Relaxed surfaces of SrAg4In8 (I4/mmm)

Miller indices refer to the conventional cell with roughly a = 10.2 Å, c = 5.9 Å. A slab's termination, or an adsorbate's site, needn't be the most stable one. Unless it was free, the lattice is the bulk crystal's, which may come from another functional.

A (100) slab (8 Ag, 16 In and 2 Sr atoms), relaxed in RPBE with the first 13 atoms held:
26
Lattice="6.0597 0 0 0 10.398 0 0 0 24.2158" pbc="T T F"
In 0 2.931 6.24
In 0 7.467 6.24
In 3.03 1.551 6.433
In 3.03 8.847 6.433
Sr 3.03 5.199 6.608
In 0 0 7.702
In 0 5.199 8.711
Ag 1.515 2.599 9.049
Ag 4.545 2.599 9.049
Ag 1.515 7.798 9.049
Ag 4.545 7.798 9.049
In 3.03 0 9.388
In 3.03 5.199 10.067
Sr 0 0 11.569
In 3.03 2.224 11.66
In 0 3.657 11.654
In 0 6.741 11.654
In 3.03 8.174 11.66
In 3.03 5.199 13.486
Ag 1.447 2.524 14.149
Ag 4.613 2.524 14.149
Ag 1.447 7.874 14.149
Ag 4.613 7.874 14.149
In 3.03 0 14.286
In 0 5.199 14.775
In 0 0 15.361

A (100) slab (8 Ag, 16 In and 2 Sr atoms), relaxed in RPBE with the first 13 atoms held:
26
Lattice="6.0597 0 0 0 10.398 0 0 0 24.2158" pbc="T T F"
In 0 0 6.298
In 0 5.199 6.97
In 3.03 0 7.43
Ag 1.444 2.509 7.572
Ag 4.615 2.509 7.572
Ag 1.444 7.889 7.572
Ag 4.615 7.889 7.572
In 3.03 5.199 8.224
Sr 0 0 10.067
In 3.03 2.261 10.067
In 0 3.617 10.067
In 0 6.781 10.067
In 3.03 8.137 10.067
In 3.03 5.199 11.509
In 3.03 0 12.284
Ag 1.493 2.6 12.67
Ag 4.567 2.6 12.67
Ag 1.493 7.798 12.67
Ag 4.567 7.798 12.67
In 0 5.199 13.121
In 0 0 13.988
Sr 3.03 5.199 15.06
In 3.03 1.544 15.257
In 3.03 8.854 15.257
In 0 2.905 15.502
In 0 7.493 15.502

A (100) slab with H added as an adsorbate (8 Ag, 1 H, 16 In and 2 Sr atoms), relaxed in RPBE with the first 13 atoms held:
27
Lattice="6.0597 0 0 0 10.398 0 0 0 24.2158" pbc="T T F"
In 0 2.931 6.24
In 0 7.467 6.24
In 3.03 1.551 6.433
In 3.03 8.847 6.433
Sr 3.03 5.199 6.608
In 0 0 7.702
In 0 5.199 8.711
Ag 1.515 2.599 9.049
Ag 4.545 2.599 9.049
Ag 1.515 7.798 9.049
Ag 4.545 7.798 9.049
In 3.03 0 9.388
In 3.03 5.199 10.067
In 3.03 2.206 11.642
In 0 3.663 11.619
In 0 6.734 11.619
In 3.03 8.192 11.642
Sr 0 0 11.717
In 3.03 5.199 13.448
Ag 1.443 2.538 14.132
Ag 4.616 2.538 14.132
Ag 1.443 7.86 14.132
Ag 4.616 7.86 14.132
In 3.03 0 14.249
In 0 5.199 14.742
In 0 0 15.258
H 0 0 17.016

A (100) slab with H added as an adsorbate (8 Ag, 1 H, 16 In and 2 Sr atoms), relaxed in RPBE with the first 13 atoms held:
27
Lattice="6.0597 0 0 0 10.398 0 0 0 24.2158" pbc="T T F"
In 0 0 6.298
In 0 5.199 6.97
In 3.03 0 7.43
Ag 1.444 2.509 7.572
Ag 4.615 2.509 7.572
Ag 1.444 7.889 7.572
Ag 4.615 7.889 7.572
In 3.03 5.199 8.224
Sr 0 0 10.067
In 3.03 2.261 10.067
In 0 3.617 10.067
In 0 6.781 10.067
In 3.03 8.137 10.067
In 3.031 5.182 11.533
In 3.028 0.031 12.196
Ag 1.488 2.586 12.684
Ag 4.571 2.585 12.685
Ag 1.514 7.799 12.679
Ag 4.549 7.805 12.682
In 0 5.195 13.135
In 6.057 10.395 13.908
Sr 3.032 5.34 15.144
In 3.022 8.955 15.134
In 3.027 1.612 15.315
In 6.057 7.564 15.407
In 6.057 2.874 15.505
H 3.039 7.505 16.372

A (100) slab with CO added as an adsorbate (8 Ag, 1 C, 16 In, 1 O and 2 Sr atoms), relaxed in RPBE with the first 13 atoms held:
28
Lattice="6.0597 0 0 0 10.398 0 0 0 24.2158" pbc="T T F"
In 0 0 6.298
In 0 5.199 6.97
In 3.03 0 7.43
Ag 1.444 2.509 7.572
Ag 4.615 2.509 7.572
Ag 1.444 7.889 7.572
Ag 4.615 7.889 7.572
In 3.03 5.199 8.224
Sr 0 0 10.067
In 3.03 2.261 10.067
In 0 3.617 10.067
In 0 6.781 10.067
In 3.03 8.137 10.067
In 3.036 5.199 11.522
In 3.029 0 12.29
Ag 1.488 2.599 12.648
Ag 1.488 7.799 12.648
Ag 4.571 2.6 12.654
Ag 4.571 7.798 12.654
In 0.005 5.199 13.151
In 6.057 0 13.899
Sr 3.041 5.199 15.094
In 3.025 1.544 15.249
In 3.025 8.854 15.249
In 6.059 2.825 15.487
In 6.059 7.573 15.487
C 3.72 5.199 17.848
O 4.005 5.199 18.956

A (100) slab with CO added as an adsorbate (8 Ag, 1 C, 16 In, 1 O and 2 Sr atoms), relaxed in RPBE with the first 13 atoms held:
28
Lattice="6.0597 0 0 0 10.398 0 0 0 24.2158" pbc="T T F"
In 0 2.931 6.24
In 0 7.467 6.24
In 3.03 1.551 6.433
In 3.03 8.847 6.433
Sr 3.03 5.199 6.608
In 0 0 7.702
In 0 5.199 8.711
Ag 1.515 2.599 9.049
Ag 4.545 2.599 9.049
Ag 1.515 7.798 9.049
Ag 4.545 7.798 9.049
In 3.03 0 9.388
In 3.03 5.199 10.067
Sr 0 0 11.477
In 0 3.66 11.645
In 0 6.738 11.645
In 3.03 2.194 11.657
In 3.03 8.204 11.657
In 3.03 5.199 13.482
In 3.03 0 14.147
Ag 1.456 2.574 14.172
Ag 4.604 2.574 14.172
Ag 1.456 7.824 14.172
Ag 4.604 7.824 14.172
In 0 5.199 14.805
In 0 0 14.997
C 0 0 17.476
O 0 0 18.623
